Relaxed surfaces of LaPtGa6 (P4/mmm)

Miller indices refer to the conventional cell with roughly a = 4.3 Å, c = 7.9 Å. A slab's termination, or an adsorbate's site, needn't be the most stable one. Unless it was free, the lattice is the bulk crystal's, which may come from another functional.

A (112) slab with O added as an adsorbate (18 Ga, 3 La, 1 O and 3 Pt atoms), relaxed in r2SCAN with the first 13 atoms held:
25
Lattice="6.184 0 0 0 10.0756 0 0 0 22.0078" pbc="T T F"
Ga 0 2.963 6.538
Ga 1.719 1.051 6.842
Ga 4.465 1.051 6.842
La 3.092 4.314 7.342
Ga 0 5.276 7.594
Ga 1.61 7.44 7.561
Ga 4.574 7.44 7.561
Pt 0 9.396 7.561
Ga 3.092 1.484 9.081
Ga 1.494 9.516 9.567
Ga 4.69 9.516 9.567
La 0 2.485 9.754
Pt 3.092 7.522 9.754
Ga 4.676 5.51 9.921
Ga 1.434 5.581 9.9
Ga 2.955 3.542 10.374
Pt 6.135 5.672 11.934
Ga 4.54 7.641 11.939
Ga 0.136 9.625 11.896
Ga 1.674 7.545 11.964
La 3.258 0.69 12.198
Ga 1.698 4.052 12.675
Ga 4.274 4.212 12.714
O 4.769 2.321 12.885
Ga 0.41 1.827 12.992

A (112) slab with O added as an adsorbate (18 Ga, 3 La, 1 O and 3 Pt atoms), relaxed in r2SCAN with the first 13 atoms held:
25
Lattice="6.184 0 0 0 10.0756 0 0 0 22.0078" pbc="T T F"
Ga 0 2.963 6.538
Ga 1.719 1.051 6.842
Ga 4.465 1.051 6.842
La 3.092 4.314 7.342
Ga 0 5.276 7.594
Ga 1.61 7.44 7.561
Ga 4.574 7.44 7.561
Pt 0 9.396 7.561
Ga 3.092 1.484 9.081
Ga 1.494 9.516 9.567
Ga 4.69 9.516 9.567
La 0 2.485 9.754
Pt 3.092 7.522 9.754
Ga 1.479 5.512 9.849
Ga 4.705 5.503 9.926
Ga 3.076 3.501 10.412
Pt 0.068 5.618 11.926
Ga 4.677 7.552 11.859
Ga 1.832 7.348 12.024
Ga 6.048 9.849 12.083
La 3.021 0.685 12.288
Ga 4.435 3.985 12.638
Ga 1.795 3.937 12.701
O 1.538 9.108 12.727
Ga 6.14 2.167 13.046

A (112) slab (18 Ga, 3 La and 3 Pt atoms), relaxed in r2SCAN with the first 13 atoms held:
24
Lattice="6.184 0 0 0 10.0756 0 0 0 22.0078" pbc="T T F"
Ga 0 2.963 6.538
Ga 1.719 1.051 6.842
Ga 4.465 1.051 6.842
La 3.092 4.314 7.342
Ga 0 5.276 7.594
Ga 1.61 7.44 7.561
Ga 4.574 7.44 7.561
Pt 0 9.396 7.561
Ga 3.092 1.484 9.081
Ga 1.494 9.516 9.567
Ga 4.69 9.516 9.567
La 0 2.485 9.754
Pt 3.092 7.522 9.754
Ga 1.495 5.528 9.944
Ga 4.689 5.527 9.943
Ga 3.091 3.487 10.415
Pt 6.183 5.648 11.948
Ga 0 9.757 11.942
Ga 1.611 7.6 11.955
Ga 4.573 7.601 11.955
La 3.092 0.647 12.159
Ga 1.727 3.914 12.655
Ga 4.456 3.916 12.654
Ga 6.183 2.02 12.945
